Relaxed structures: ZrSnSe4

One point defect at a time was put into a sheet of ZrSnSe4: Se vacancy (site 1 of 3); Se vacancy (site 2 of 3). The perfect cell has 36 atoms. Its lattice was held, and the atoms relaxed.

A sheet of ZrSnSe4, relaxed in r2SCAN:
36
Lattice="5.6526 11.4344 0 -11.3052 0 0 0 0 17.4561" pbc="T T F"
Sn -5.653 0 6.556
Sn 0 0 6.556
Sn -5.653 3.811 6.556
Sn 0 3.811 6.556
Sn -5.653 7.623 6.556
Sn 0 7.623 6.556
Se -8.479 0 7.342
Se -2.826 0 7.342
Se -8.479 3.811 7.342
Se -2.826 3.811 7.342
Se -2.826 7.623 7.342
Se 2.826 7.623 7.342
Se -5.653 1.906 8.459
Se 0 1.906 8.459
Se -5.653 5.717 8.459
Se 0 5.717 8.459
Se -5.653 9.529 8.459
Se 0 9.529 8.459
Zr -8.479 1.906 9.294
Zr -2.826 1.906 9.294
Zr -2.826 5.717 9.294
Zr 2.826 5.717 9.294
Zr -2.826 9.529 9.294
Zr 2.826 9.529 9.294
Se -9.65 0 10.933
Se -7.307 0 10.933
Se -3.998 0 10.933
Se -1.655 0 10.933
Se -7.307 3.811 10.933
Se -3.998 3.811 10.933
Se -1.655 3.811 10.933
Se 1.655 3.811 10.933
Se -7.307 7.623 10.933
Se -3.998 7.623 10.933
Se -1.655 7.623 10.933
Se 1.655 7.623 10.933

A sheet of ZrSnSe4, relaxed in PBEsol:
36
Lattice="5.5339 11.2617 0 -11.0677 0 0 0 0 17.4561" pbc="T T F"
Sn -5.534 0 6.548
Sn 0 0 6.548
Sn -5.534 3.754 6.548
Sn 0 3.754 6.548
Sn -5.534 7.508 6.548
Sn 0 7.508 6.548
Se -8.301 0 7.354
Se -2.767 0 7.354
Se -8.301 3.754 7.354
Se -2.767 3.754 7.354
Se -2.767 7.508 7.354
Se 2.767 7.508 7.354
Se -5.534 1.877 8.485
Se 0 1.877 8.485
Se -5.534 5.631 8.485
Se 0 5.631 8.485
Se -5.534 9.385 8.485
Se 0 9.385 8.485
Zr -8.301 1.877 9.307
Zr -2.767 1.877 9.307
Zr -2.767 5.631 9.307
Zr 2.767 5.631 9.307
Zr -2.767 9.385 9.307
Zr 2.767 9.385 9.307
Se -9.489 0 10.912
Se -7.112 0 10.912
Se -3.955 0 10.912
Se -1.579 0 10.912
Se -7.112 3.754 10.912
Se -3.955 3.754 10.912
Se -1.579 3.754 10.912
Se 1.579 3.754 10.912
Se -7.112 7.508 10.912
Se -3.955 7.508 10.912
Se -1.579 7.508 10.912
Se 1.579 7.508 10.912

A neutral Se vacancy (site 1 of 3) in a sheet of ZrSnSe4, 36-atom cell, relaxed in r2SCAN:
35
Lattice="5.6526 11.4344 0 -11.3052 0 0 0 0 17.4561" pbc="T T F"
Sn -5.443 0 6.53
Sn -0.21 0 6.53
Sn -5.656 3.842 6.522
Sn 0.003 3.842 6.522
Sn -5.65 7.592 6.522
Sn -0.003 7.592 6.522
Se -2.826 0 7.331
Se -8.479 3.724 7.368
Se -2.826 3.8 7.357
Se 2.826 7.634 7.357
Se -2.826 7.71 7.368
Se -5.717 1.911 8.401
Se 0.064 1.911 8.401
Se -5.653 5.717 8.438
Se 0 5.717 8.438
Se -5.589 9.523 8.401
Se -0.064 9.523 8.401
Zr -2.826 1.937 9.385
Zr -2.826 5.684 9.353
Zr 2.826 5.751 9.353
Zr 2.826 9.498 9.385
Zr -8.479 2.069 9.489
Zr -2.826 9.365 9.489
Se -9.751 0 10.794
Se -7.207 0 10.794
Se -4.084 0 10.879
Se -1.569 0 10.879
Se -4.081 3.809 10.923
Se -1.571 3.809 10.923
Se -7.224 7.625 10.923
Se 1.571 7.625 10.923
Se -7.205 3.879 10.97
Se 1.553 3.879 10.97
Se -4.1 7.556 10.97
Se -1.553 7.556 10.97

A neutral Se vacancy (site 1 of 3) in a sheet of ZrSnSe4, 36-atom cell, relaxed in PBEsol:
35
Lattice="5.5339 11.2617 0 -11.0677 0 0 0 0 17.4561" pbc="T T F"
Sn -5.531 3.789 6.508
Sn -0.002 3.789 6.508
Sn -5.536 7.473 6.508
Sn 0.002 7.473 6.508
Sn -5.38 0 6.556
Sn -0.154 0 6.556
Se -2.767 0 7.34
Se -8.301 3.654 7.374
Se -2.767 3.748 7.364
Se 2.767 7.514 7.364
Se -2.767 7.607 7.374
Se -5.587 1.907 8.441
Se 0.053 1.907 8.441
Se -5.481 9.355 8.441
Se -0.053 9.355 8.441
Se -5.534 5.631 8.456
Se 0 5.631 8.456
Zr -2.767 1.906 9.385
Zr -2.767 5.604 9.355
Zr 2.767 5.658 9.355
Zr 2.767 9.356 9.385
Zr -8.301 2.027 9.483
Zr -2.767 9.235 9.483
Se -9.592 0 10.784
Se -7.01 0 10.784
Se -4.045 0 10.861
Se -1.489 0 10.861
Se -7.012 3.818 10.948
Se -4.039 3.759 10.904
Se -1.495 3.759 10.904
Se 1.478 3.818 10.948
Se -4.056 7.443 10.948
Se -1.478 7.443 10.948
Se -7.029 7.503 10.904
Se 1.495 7.503 10.904

A neutral Se vacancy (site 2 of 3) in a sheet of ZrSnSe4, 36-atom cell, relaxed in r2SCAN:
35
Lattice="5.6526 11.4344 0 -11.3052 0 0 0 0 17.4561" pbc="T T F"
Sn -5.653 3.837 6.543
Sn 0 7.516 6.54
Sn -5.653 7.73 6.54
Sn 0 11.409 6.543
Sn 0 0.364 6.852
Sn 0 3.447 6.852
Se -8.477 0.018 7.334
Se -2.828 0.018 7.334
Se -8.477 3.793 7.334
Se -2.828 3.793 7.334
Se -2.826 7.623 7.333
Se 2.826 7.623 7.333
Se -5.653 1.906 8.438
Se -5.653 5.761 8.422
Se 0 9.485 8.422
Se 0 5.643 8.48
Se -5.653 9.603 8.48
Zr -8.346 1.906 9.269
Zr -2.959 1.906 9.269
Zr -8.467 5.718 9.288
Zr -2.838 5.718 9.288
Zr -2.815 9.527 9.288
Zr 2.815 9.527 9.288
Se -9.657 0.074 10.831
Se -1.648 0.074 10.831
Se -1.648 3.738 10.831
Se 1.648 3.738 10.831
Se -1.653 7.579 10.923
Se 1.653 7.579 10.923
Se -7.306 7.666 10.923
Se -4 7.666 10.923
Se -7.3 3.852 10.955
Se -4.005 3.852 10.955
Se -1.648 11.394 10.955
Se 1.648 11.394 10.955

A neutral Se vacancy (site 2 of 3) in a sheet of ZrSnSe4, 36-atom cell, relaxed in PBEsol:
35
Lattice="5.5339 11.2617 0 -11.0677 0 0 0 0 17.4561" pbc="T T F"
Sn -5.534 3.783 6.544
Sn 0 7.41 6.53
Sn -5.534 7.606 6.53
Sn 0 11.233 6.544
Sn 0 0.353 6.884
Sn 0 3.401 6.884
Se -8.3 0.002 7.333
Se -2.768 0.002 7.333
Se -8.3 3.752 7.333
Se -2.768 3.752 7.333
Se -2.767 7.508 7.35
Se 2.767 7.508 7.35
Se -5.534 1.877 8.462
Se 0 5.576 8.517
Se -5.534 5.683 8.453
Se 0 9.332 8.453
Se -5.534 9.44 8.517
Zr -8.195 1.877 9.269
Zr -2.872 1.877 9.269
Zr -8.289 5.633 9.309
Zr -2.779 5.633 9.309
Zr -2.755 9.383 9.309
Zr 2.755 9.383 9.309
Se -9.504 0.071 10.811
Se -1.564 0.071 10.811
Se -1.564 3.683 10.811
Se 1.564 3.683 10.811
Se -7.093 3.778 10.909
Se -3.975 3.778 10.909
Se -7.111 7.542 10.91
Se -3.957 7.542 10.91
Se -1.577 7.474 10.91
Se 1.577 7.474 10.91
Se -1.559 11.237 10.909
Se 1.559 11.237 10.909
